Relaxed structures from a DFT study of a neutral C atom on Si's site in clean Si(001)-2×1, calculated in a cell of four dimers

They can include metastable forms, forms that only their symmetry keeps from distorting, and reference structures, such as a clean host or a free molecule. Many lattices were held, and may come from another functional. Learned potentials proposed many of the starting structures, and made any amorphous part.

A slab (1 C, 16 H and 111 Si atoms), relaxed in r2SCAN+rVV10 with the first 32 atoms held:
128
Lattice="10.8716 0 0 0 10.8716 0 0 0 32.5" pbc="T T F"
H 3.276 0.558 6
H 8.711 0.558 6
H 4.878 2.16 6
H 10.314 2.16 6
H 0.558 3.276 6
H 5.994 3.276 6
H 2.16 4.878 6
H 7.596 4.878 6
H 3.276 5.994 6
H 8.711 5.994 6
H 4.878 7.596 6
H 10.314 7.596 6
H 0.558 8.711 6
H 5.994 8.711 6
H 2.16 10.314 6
H 7.596 10.314 6
Si 4.077 1.359 6.968
Si 9.513 1.359 6.968
Si 1.359 4.077 6.968
Si 6.795 4.077 6.968
Si 4.077 6.795 6.968
Si 9.513 6.795 6.968
Si 1.359 9.513 6.968
Si 6.795 9.513 6.968
Si 0 0 8.327
Si 5.436 0 8.327
Si 2.718 2.718 8.327
Si 8.154 2.718 8.327
Si 0 5.436 8.327
Si 5.436 5.436 8.327
Si 2.718 8.154 8.327
Si 8.154 8.154 8.327
Si 1.361 1.361 9.676
Si 6.797 1.352 9.688
Si 4.07 4.079 9.688
Si 9.52 4.074 9.681
Si 1.357 6.793 9.684
Si 6.793 6.802 9.681
Si 4.078 9.514 9.676
Si 9.51 9.511 9.683
Si 2.722 0.003 11.024
Si 0.016 2.719 11.041
Si 5.437 2.719 11.035
Si 8.152 5.434 11.021
Si 10.868 8.15 11.038
Si 5.437 8.169 11.041
Si 2.703 5.434 11.053
Si 8.151 10.857 11.053
Si 4.076 1.358 12.386
Si 9.522 1.36 12.38
Si 1.355 4.071 12.437
Si 6.801 4.082 12.382
Si 4.078 6.804 12.38
Si 9.501 6.784 12.385
Si 1.365 9.518 12.373
Si 6.788 9.51 12.436
Si 0.01 0 13.728
Si 8.17 2.724 13.729
Si 5.438 5.444 13.728
Si 2.725 8.17 13.728
Si 5.432 0.04 13.779
Si 2.753 2.708 13.777
Si 10.822 5.428 13.774
Si 8.139 8.1 13.773
Si 1.356 6.799 15.049
Si 1.361 1.355 15.103
Si 6.805 1.434 15.121
Si 4.146 4.076 15.119
Si 4.08 9.521 15.104
Si 9.509 9.502 15.05
Si 9.449 4.072 15.166
Si 6.783 6.725 15.165
Si 8.158 0.004 16.382
Si 2.722 5.438 16.378
Si 10.835 8.116 16.386
Si 2.743 0.026 16.458
Si -0.001 2.717 16.457
Si 5.435 8.152 16.457
Si 5.631 2.91 16.578
Si 7.958 5.241 16.633
Si 4.165 1.446 17.76
Si 9.422 1.4 17.763
Si 1.388 4.108 17.768
C 6.769 4.053 17.751
Si 4.115 6.702 17.758
Si 9.47 6.752 17.767
Si 1.324 9.48 17.752
Si 6.825 9.541 17.769
Si 7.911 2.878 18.905
Si 5.621 5.219 18.904
Si 5.455 0.031 19.109
Si 10.823 0.003 19.095
Si 2.785 2.773 19.107
Si 0.021 5.465 19.117
Si 2.684 8.068 19.086
Si 8.22 8.208 19.112
Si 1.39 1.367 20.323
Si 9.427 4.059 20.266
Si 6.833 6.734 20.256
Si 4.05 9.481 20.317
Si 6.766 1.429 20.487
Si 4.183 4.093 20.49
Si 1.347 6.787 20.561
Si 9.541 9.545 20.564
Si 10.822 2.695 21.583
Si 5.432 8.088 21.57
Si 8.171 5.44 21.665
Si 2.723 10.857 21.664
Si 8.143 0.053 21.888
Si 2.769 5.439 21.89
Si 5.441 2.729 21.966
Si 0.011 8.168 21.965
Si 1.331 3.94 23.08
Si 6.755 9.375 23.069
Si 3.909 1.385 23.2
Si 9.509 1.514 23.17
Si 6.964 4.081 23.212
Si 9.355 6.835 23.201
Si 4.102 6.934 23.165
Si 1.519 9.511 23.217
Si 0.694 0.704 23.907
Si 10.168 4.771 23.883
Si 6.167 6.153 23.916
Si 4.711 10.184 23.878
Si 2.223 2.322 24.584
Si 8.636 3.173 24.643
Si 7.694 7.789 24.607
Si 3.194 8.585 24.627

A slab (1 C, 16 H and 111 Si atoms), relaxed in r2SCAN+rVV10 with the first 32 atoms held:
128
Lattice="10.8716 0 0 0 10.8716 0 0 0 32.5" pbc="T T F"
H 3.276 0.558 6
H 8.711 0.558 6
H 4.878 2.16 6
H 10.314 2.16 6
H 0.558 3.276 6
H 5.994 3.276 6
H 2.16 4.878 6
H 7.596 4.878 6
H 3.276 5.994 6
H 8.711 5.994 6
H 4.878 7.596 6
H 10.314 7.596 6
H 0.558 8.711 6
H 5.994 8.711 6
H 2.16 10.314 6
H 7.596 10.314 6
Si 4.077 1.359 6.968
Si 9.513 1.359 6.968
Si 1.359 4.077 6.968
Si 6.795 4.077 6.968
Si 4.077 6.795 6.968
Si 9.513 6.795 6.968
Si 1.359 9.513 6.968
Si 6.795 9.513 6.968
Si 0 0 8.327
Si 5.436 0 8.327
Si 2.718 2.718 8.327
Si 8.154 2.718 8.327
Si 0 5.436 8.327
Si 5.436 5.436 8.327
Si 2.718 8.154 8.327
Si 8.154 8.154 8.327
Si 1.361 1.361 9.676
Si 6.797 1.352 9.688
Si 4.07 4.079 9.688
Si 9.52 4.074 9.681
Si 1.357 6.793 9.684
Si 6.792 6.802 9.682
Si 4.079 9.514 9.676
Si 9.51 9.51 9.684
Si 2.722 0.004 11.024
Si 0.015 2.72 11.041
Si 5.437 2.719 11.036
Si 8.153 5.434 11.022
Si 10.868 8.15 11.038
Si 5.438 8.17 11.042
Si 2.703 5.434 11.053
Si 8.152 10.857 11.053
Si 4.075 1.359 12.386
Si 9.52 1.361 12.38
Si 1.356 4.07 12.436
Si 6.802 4.081 12.383
Si 4.077 6.805 12.38
Si 9.502 6.784 12.386
Si 1.365 9.518 12.373
Si 6.789 9.509 12.437
Si 0.016 0.008 13.727
Si 8.162 2.718 13.732
Si 5.442 5.451 13.727
Si 2.719 8.164 13.73
Si 5.426 0.034 13.777
Si 2.758 2.715 13.779
Si 10.818 5.421 13.773
Si 8.145 8.105 13.775
Si 9.518 9.51 15.05
Si 1.368 1.361 15.104
Si 6.794 1.425 15.122
Si 4.152 4.087 15.12
Si 1.348 6.79 15.052
Si 4.075 9.514 15.104
Si 9.444 4.065 15.166
Si 6.79 6.73 15.165
Si 8.157 0.002 16.381
Si 2.722 5.44 16.383
Si 10.835 8.117 16.387
Si 2.745 0.025 16.458
Si -0.001 2.716 16.458
Si 5.436 8.151 16.458
Si 5.628 2.912 16.577
Si 7.96 5.241 16.632
Si 4.165 1.447 17.76
Si 9.422 1.395 17.761
C 6.773 4.05 17.75
Si 1.389 4.106 17.77
Si 4.118 6.703 17.764
Si 9.47 6.752 17.767
Si 1.328 9.476 17.751
Si 6.827 9.539 17.771
Si 7.938 2.903 18.905
Si 5.599 5.192 18.906
Si 5.491 0.067 19.108
Si 2.752 2.736 19.11
Si 0.054 5.501 19.112
Si 2.722 8.105 19.097
Si 8.187 8.173 19.12
Si 10.789 10.835 19.088
Si 1.33 1.331 20.317
Si 9.451 4.116 20.257
Si 6.78 6.707 20.268
Si 4.086 9.544 20.325
Si 6.814 1.463 20.491
Si 4.151 4.047 20.486
Si 1.391 6.823 20.564
Si 9.508 9.499 20.565
Si 10.808 2.714 21.565
Si 5.415 8.103 21.582
Si 2.707 0.007 21.669
Si 8.159 5.452 21.673
Si 8.161 0.051 21.892
Si 2.774 5.426 21.884
Si 5.451 2.722 21.967
Si 0.018 8.164 21.971
Si 1.228 4.032 23.06
Si 6.666 9.477 23.076
Si 4.115 1.189 23.207
Si 9.656 1.388 23.162
Si 6.797 4.246 23.221
Si 9.563 6.632 23.209
Si 4.23 6.797 23.168
Si 1.357 9.676 23.222
Si 2.042 1.99 23.879
Si 8.87 3.449 23.919
Si 7.495 7.441 23.882
Si 3.423 8.853 23.909
Si 0.434 0.483 24.63
Si 10.517 4.964 24.605
Si 5.886 5.92 24.645
Si 5.051 10.372 24.586

A slab (1 C, 16 H and 111 Si atoms), relaxed in r2SCAN+rVV10 with the first 32 atoms held:
128
Lattice="10.8716 0 0 0 10.8716 0 0 0 32.5" pbc="T T F"
H 3.276 0.558 6
H 8.711 0.558 6
H 4.878 2.16 6
H 10.314 2.16 6
H 0.558 3.276 6
H 5.994 3.276 6
H 2.16 4.878 6
H 7.596 4.878 6
H 3.276 5.994 6
H 8.711 5.994 6
H 4.878 7.596 6
H 10.314 7.596 6
H 0.558 8.711 6
H 5.994 8.711 6
H 2.16 10.314 6
H 7.596 10.314 6
Si 4.077 1.359 6.968
Si 9.513 1.359 6.968
Si 1.359 4.077 6.968
Si 6.795 4.077 6.968
Si 4.077 6.795 6.968
Si 9.513 6.795 6.968
Si 1.359 9.513 6.968
Si 6.795 9.513 6.968
Si 0 0 8.327
Si 5.436 0 8.327
Si 2.718 2.718 8.327
Si 8.154 2.718 8.327
Si 0 5.436 8.327
Si 5.436 5.436 8.327
Si 2.718 8.154 8.327
Si 8.154 8.154 8.327
Si 1.357 1.358 9.666
Si 6.786 1.393 9.699
Si 4.075 4.075 9.674
Si 9.478 4.085 9.693
Si 1.393 6.787 9.699
Si 6.797 6.797 9.667
Si 4.085 9.479 9.693
Si 9.514 9.515 9.673
Si 8.149 0.008 11.015
Si 10.866 2.723 11.002
Si 0.008 8.149 11.015
Si 2.722 10.866 11.002
Si 5.432 2.781 11.078
Si 2.78 5.432 11.078
Si 8.089 5.438 11.066
Si 5.438 8.09 11.066
Si 9.505 6.79 12.349
Si 6.79 9.505 12.349
Si 4.07 1.357 12.351
Si 9.486 1.398 12.353
Si 1.356 4.07 12.351
Si 1.397 9.486 12.353
Si 6.608 4.273 12.536
Si 4.273 6.609 12.536
Si 0.006 0.006 13.686
Si 2.774 2.774 13.692
Si 8.099 2.794 13.696
C 5.439 5.439 13.685
Si 10.864 5.429 13.698
Si 2.793 8.1 13.696
Si 8.079 8.079 13.686
Si 5.428 10.865 13.698
Si 4.27 4.27 14.82
Si 6.595 6.596 14.861
Si 6.801 1.366 15.015
Si 1.365 6.802 15.015
Si 9.48 9.481 14.997
Si 1.384 1.385 15.052
Si 9.51 4.075 15.068
Si 4.074 9.511 15.067
Si 5.439 2.789 16.275
Si 2.788 5.44 16.275
Si 8.076 5.427 16.346
Si 5.426 8.077 16.345
Si 10.862 8.158 16.339
Si 8.156 10.863 16.339
Si 2.711 0.005 16.415
Si 0.004 2.712 16.415
Si 9.488 1.322 17.73
Si 4.102 1.431 17.674
Si 6.765 4.044 17.729
Si 1.43 4.102 17.674
Si 4.043 6.767 17.729
Si 9.489 6.82 17.673
Si 1.321 9.49 17.73
Si 6.819 9.49 17.674
Si 5.456 0.021 19.009
Si 0.019 5.457 19.008
Si 8.096 2.652 19.073
Si 2.78 2.781 19.068
Si 5.409 5.411 19.08
Si 2.651 8.097 19.073
Si 8.206 8.207 19.066
Si 10.846 10.848 19.091
Si 1.384 1.388 20.306
Si 9.505 4.056 20.279
Si 6.815 6.817 20.306
Si 4.054 9.508 20.278
Si 6.766 1.316 20.519
Si 4.095 4.095 20.545
Si 1.315 6.766 20.518
Si 9.525 9.526 20.544
Si 2.722 0.002 21.627
Si 10.87 2.724 21.628
Si 8.165 5.432 21.617
Si 5.43 8.167 21.617
Si 5.434 2.702 21.929
Si 2.701 5.435 21.928
Si 10.865 8.143 21.935
Si 8.143 10.866 21.936
Si 3.925 1.349 23.178
Si 9.507 1.515 23.162
Si 1.351 3.924 23.179
Si 6.955 4.069 23.153
Si 9.358 6.78 23.175
Si 4.068 6.955 23.152
Si 6.781 9.357 23.175
Si 1.513 9.508 23.16
Si 0.693 0.694 23.89
Si 10.162 4.722 23.914
Si 6.128 6.129 23.877
Si 4.722 10.159 23.913
Si 2.26 2.259 24.619
Si 8.587 3.153 24.629
Si 7.691 7.69 24.61
Si 3.15 8.586 24.627

A slab (1 C, 16 H and 111 Si atoms), relaxed in r2SCAN+rVV10 with the first 32 atoms held:
128
Lattice="10.8716 0 0 0 10.8716 0 0 0 32.5" pbc="T T F"
H 3.276 0.558 6
H 8.711 0.558 6
H 4.878 2.16 6
H 10.314 2.16 6
H 0.558 3.276 6
H 5.994 3.276 6
H 2.16 4.878 6
H 7.596 4.878 6
H 3.276 5.994 6
H 8.711 5.994 6
H 4.878 7.596 6
H 10.314 7.596 6
H 0.558 8.711 6
H 5.994 8.711 6
H 2.16 10.314 6
H 7.596 10.314 6
Si 4.077 1.359 6.968
Si 9.513 1.359 6.968
Si 1.359 4.077 6.968
Si 6.795 4.077 6.968
Si 4.077 6.795 6.968
Si 9.513 6.795 6.968
Si 1.359 9.513 6.968
Si 6.795 9.513 6.968
Si 0 0 8.327
Si 5.436 0 8.327
Si 2.718 2.718 8.327
Si 8.154 2.718 8.327
Si 0 5.436 8.327
Si 5.436 5.436 8.327
Si 2.718 8.154 8.327
Si 8.154 8.154 8.327
Si 1.357 1.357 9.665
Si 6.787 1.394 9.699
Si 4.075 4.075 9.674
Si 9.479 4.085 9.693
Si 1.393 6.787 9.699
Si 6.797 6.797 9.667
Si 4.085 9.479 9.693
Si 9.514 9.515 9.673
Si 8.149 0.008 11.015
Si 10.866 2.723 11.002
Si 0.008 8.15 11.015
Si 2.723 10.866 11.002
Si 5.432 2.781 11.078
Si 2.78 5.433 11.078
Si 8.09 5.439 11.066
Si 5.439 8.09 11.066
Si 9.506 6.79 12.349
Si 6.791 9.505 12.349
Si 4.07 1.358 12.351
Si 9.486 1.398 12.352
Si 1.357 4.07 12.351
Si 1.398 9.486 12.352
Si 6.609 4.273 12.535
Si 4.273 6.61 12.535
Si 0.011 0.012 13.684
Si 2.78 2.78 13.693
Si 8.095 2.789 13.697
C 5.443 5.443 13.683
Si 10.859 5.423 13.697
Si 2.788 8.095 13.697
Si 8.085 8.085 13.687
Si 5.423 10.86 13.696
Si 4.278 4.277 14.821
Si 6.601 6.601 14.857
Si 6.794 1.359 15.013
Si 1.358 6.794 15.014
Si 9.489 9.489 14.997
Si 1.39 1.39 15.05
Si 9.505 4.069 15.067
Si 4.068 9.506 15.066
Si 5.442 2.789 16.275
Si 2.789 5.441 16.274
Si 8.077 5.429 16.343
Si 5.429 8.077 16.342
Si 10.864 8.158 16.338
Si 8.158 10.864 16.338
Si 2.712 0.006 16.414
Si 0.006 2.712 16.413
Si 9.49 1.324 17.728
Si 4.103 1.432 17.673
Si 6.77 4.045 17.728
Si 1.433 4.102 17.672
Si 4.046 6.768 17.727
Si 9.49 6.821 17.672
Si 1.324 9.49 17.728
Si 6.821 9.49 17.672
Si 5.494 0.057 19.004
Si 0.057 5.493 19.003
Si 2.745 2.744 19.069
Si 8.136 2.691 19.076
Si 5.375 5.375 19.075
Si 2.692 8.135 19.074
Si 8.171 8.171 19.068
Si 10.812 10.812 19.085
Si 1.342 1.34 20.304
Si 9.557 4.101 20.28
Si 6.771 6.771 20.306
Si 4.103 9.555 20.279
Si 6.811 1.36 20.516
Si 4.056 4.052 20.543
Si 1.362 6.809 20.513
Si 9.485 9.485 20.541
Si 2.726 0.004 21.627
Si 0.007 2.725 21.628
Si 8.172 5.437 21.616
Si 5.436 8.17 21.617
Si 5.438 2.702 21.928
Si 2.705 5.436 21.924
Si 10.869 8.145 21.931
Si 8.145 10.866 21.935
Si 6.81 4.219 23.148
Si 4.221 6.805 23.149
Si 4.078 1.201 23.179
Si 9.663 1.364 23.161
Si 1.207 4.076 23.178
Si 9.511 6.638 23.175
Si 6.635 9.51 23.177
Si 1.366 9.66 23.159
Si 2.019 2.016 23.905
Si 8.865 3.423 23.901
Si 7.451 7.45 23.899
Si 3.418 8.855 23.909
Si 0.445 0.442 24.605
Si 10.43 4.993 24.634
Si 5.877 5.873 24.584
Si 4.988 10.422 24.638
